Relaxed point defects in ZrTiSi2 (Pmn21)

Each is one defect in a periodic cell, named by the atoms that it adds and removes. Nearby atoms may have rearranged, and its site needn't be the most stable one. Unless it was free, the lattice is the bulk crystal's, which may come from another functional.

One Zr vacancy (Si32Ti16Zr15), relaxed in PBEsol:
63
Lattice="0 0 -10.2793 7.3927 -6.699 5.1396 -7.3927 -6.699 -5.1396" pbc="T T T"
Zr -5.554 -7.208 -12.848
Si -3.726 -5.195 -12.793
Si -3.706 -8.763 -11.659
Zr -3.713 -6.188 -10.283
Zr 0 -6.187 -10.272
Si -5.548 -8.196 -10.194
Si -1.854 -8.182 -10.199
Si -1.772 -11.416 -9.157
Si -1.858 -4.638 -9.081
Ti -3.688 -9.557 -8.994
Ti 0 -9.525 -8.994
Ti 0 -2.883 -9.001
Si 0 -11.923 -7.656
Zr -5.548 -7.212 -7.706
Zr -1.854 -7.212 -7.701
Zr 1.854 -7.212 -7.701
Si -3.705 -5.213 -7.623
Si 0 -5.219 -7.626
Si 3.705 -5.213 -7.623
Si -3.711 -8.773 -6.487
Si 0 -8.769 -6.512
Si 3.711 -8.773 -6.487
Si 0 -2.081 -6.52
Ti -1.834 -10.546 -6.444
Ti 1.834 -10.546 -6.444
Ti -1.85 -3.852 -6.437
Ti 1.85 -3.852 -6.437
Zr 0 -12.886 -5.138
Si -1.847 -8.202 -5.056
Si 1.847 -8.202 -5.056
Si -5.603 -8.117 -5.075
Si 5.603 -8.117 -5.075
Zr -3.692 -6.205 -5.137
Zr 0 -6.202 -5.129
Zr 3.692 -6.205 -5.137
Si -1.827 -11.331 -3.935
Si 1.827 -11.331 -3.935
Ti -3.697 -9.56 -3.869
Ti 3.697 -9.56 -3.869
Ti 0 -9.549 -3.864
Si -1.855 -4.633 -3.942
Si 1.855 -4.633 -3.942
Ti 0 -2.865 -3.865
Zr -1.859 -7.2 -2.566
Zr 1.859 -7.2 -2.566
Zr 5.554 -7.208 -2.569
Si 0 -5.215 -2.491
Si 3.726 -5.195 -2.514
Si 0 -11.93 -2.405
Si 0 -8.759 -1.369
Si 3.706 -8.763 -1.38
Si 0 -2.064 -1.383
Ti -1.853 -10.512 -1.314
Ti 1.853 -10.512 -1.314
Ti -1.849 -3.864 -1.293
Ti 1.849 -3.864 -1.293
Zr 3.713 -6.188 -0.004
Si 1.854 -8.182 0.08
Si 5.548 -8.196 0.086
Si 1.772 -11.416 1.122
Si 1.858 -4.638 1.198
Ti 3.688 -9.557 1.285
Zr 5.548 -7.212 2.573

One Ti vacancy (Si32Ti15Zr16), relaxed in PBEsol:
63
Lattice="0 0 -10.2793 7.3927 -6.699 5.1396 -7.3927 -6.699 -5.1396" pbc="T T T"
Zr -5.557 -7.205 -12.847
Si -3.714 -5.21 -12.798
Si -3.69 -8.748 -11.639
Zr 0 -12.895 -10.273
Zr -3.687 -6.203 -10.29
Si -1.793 -8.284 -10.157
Si -5.549 -8.186 -10.204
Si -1.79 -11.201 -9.068
Si -1.849 -4.632 -9.088
Ti -3.722 -9.549 -9.007
Ti 0 -2.849 -9.011
Zr -5.547 -7.203 -7.707
Zr -1.844 -7.193 -7.697
Zr 1.844 -7.193 -7.697
Si 0 -11.853 -7.626
Si -3.692 -5.216 -7.633
Si 0 -5.208 -7.63
Si 3.692 -5.216 -7.633
Si 0 -8.808 -6.553
Si -3.696 -8.767 -6.517
Si 3.696 -8.767 -6.517
Si 0 -2.079 -6.518
Ti -1.872 -10.557 -6.407
Ti 1.872 -10.557 -6.407
Ti -1.859 -3.849 -6.436
Ti 1.859 -3.849 -6.436
Zr 0 -12.897 -5.144
Si -5.543 -8.185 -5.057
Si -1.838 -8.194 -5.056
Si 1.838 -8.194 -5.056
Si 5.543 -8.185 -5.057
Zr -3.704 -6.193 -5.133
Zr 0 -6.198 -5.132
Zr 3.704 -6.193 -5.133
Si -1.85 -11.335 -3.95
Si 1.85 -11.335 -3.95
Ti -3.697 -9.55 -3.859
Ti 3.697 -9.55 -3.859
Ti 0 -9.547 -3.871
Si -1.845 -4.643 -3.946
Si 1.845 -4.643 -3.946
Ti 0 -2.859 -3.869
Zr -1.838 -7.206 -2.556
Zr 1.838 -7.206 -2.556
Zr 5.557 -7.205 -2.568
Si 0 -11.906 -2.485
Si 0 -5.213 -2.489
Si 3.714 -5.21 -2.518
Si 0 -8.81 -1.386
Si 3.69 -8.748 -1.36
Si 0 -2.069 -1.373
Ti -1.873 -10.551 -1.334
Ti 1.873 -10.551 -1.334
Ti -1.852 -3.851 -1.302
Ti 1.852 -3.851 -1.302
Zr 0 -6.193 0
Zr 3.687 -6.203 -0.01
Si 1.793 -8.284 0.122
Si 5.549 -8.186 0.075
Si 1.79 -11.201 1.211
Si 1.849 -4.632 1.191
Ti 3.722 -9.549 1.272
Zr 5.547 -7.203 2.572

One Si vacancy (Si31Ti16Zr16), relaxed in PBEsol:
63
Lattice="0 0 -10.2793 7.3927 -6.699 5.1396 -7.3927 -6.699 -5.1396" pbc="T T T"
Zr -5.529 -7.214 -12.842
Si -3.705 -5.209 -12.783
Si -3.696 -8.772 -11.664
Ti -1.854 -10.552 -11.554
Zr -3.701 -6.19 -10.282
Zr 0 -12.905 -10.244
Si -5.54 -8.186 -10.198
Si -1.847 -8.188 -10.201
Si -1.848 -4.626 -9.089
Si -1.785 -11.36 -8.994
Si 1.785 -11.36 -8.994
Ti -3.687 -9.566 -9.017
Ti 0 -9.541 -9.013
Ti 0 -2.842 -9.003
Zr -5.546 -7.198 -7.703
Zr -1.842 -7.195 -7.704
Zr 1.842 -7.195 -7.704
Si -3.695 -5.201 -7.629
Si 0 -5.199 -7.633
Si 3.695 -5.201 -7.629
Si -3.691 -8.776 -6.523
Si 0 -8.826 -6.543
Si 3.691 -8.776 -6.523
Si 0 -2.028 -6.519
Ti -1.864 -10.555 -6.438
Ti 1.864 -10.555 -6.438
Ti -1.84 -3.837 -6.44
Ti 1.84 -3.837 -6.44
Zr 0 -12.881 -5.154
Si -5.538 -8.192 -5.061
Si -1.843 -8.198 -5.072
Si 1.843 -8.198 -5.072
Si 5.538 -8.192 -5.061
Zr -3.704 -6.19 -5.134
Zr 0 -6.197 -5.144
Zr 3.704 -6.19 -5.134
Si -1.845 -4.63 -3.952
Si 1.845 -4.63 -3.952
Si -1.844 -11.329 -3.939
Si 1.844 -11.329 -3.939
Ti 0 -9.556 -3.876
Ti -3.693 -9.547 -3.874
Ti 3.693 -9.547 -3.874
Ti 0 -2.851 -3.868
Zr -1.846 -7.204 -2.576
Zr 1.846 -7.204 -2.576
Zr 5.529 -7.214 -2.563
Si 0 -11.908 -2.475
Si 0 -5.207 -2.499
Si 3.705 -5.209 -2.504
Si 0 -8.78 -1.377
Si 3.696 -8.772 -1.385
Si 0 -2.062 -1.371
Ti 1.854 -10.552 -1.275
Ti -1.846 -3.845 -1.307
Ti 1.846 -3.845 -1.307
Zr 0 -6.19 -0.004
Zr 3.701 -6.19 -0.002
Si 1.847 -8.188 0.078
Si 5.54 -8.186 0.081
Si 1.848 -4.626 1.19
Ti 3.687 -9.566 1.262
Zr 5.546 -7.198 2.576
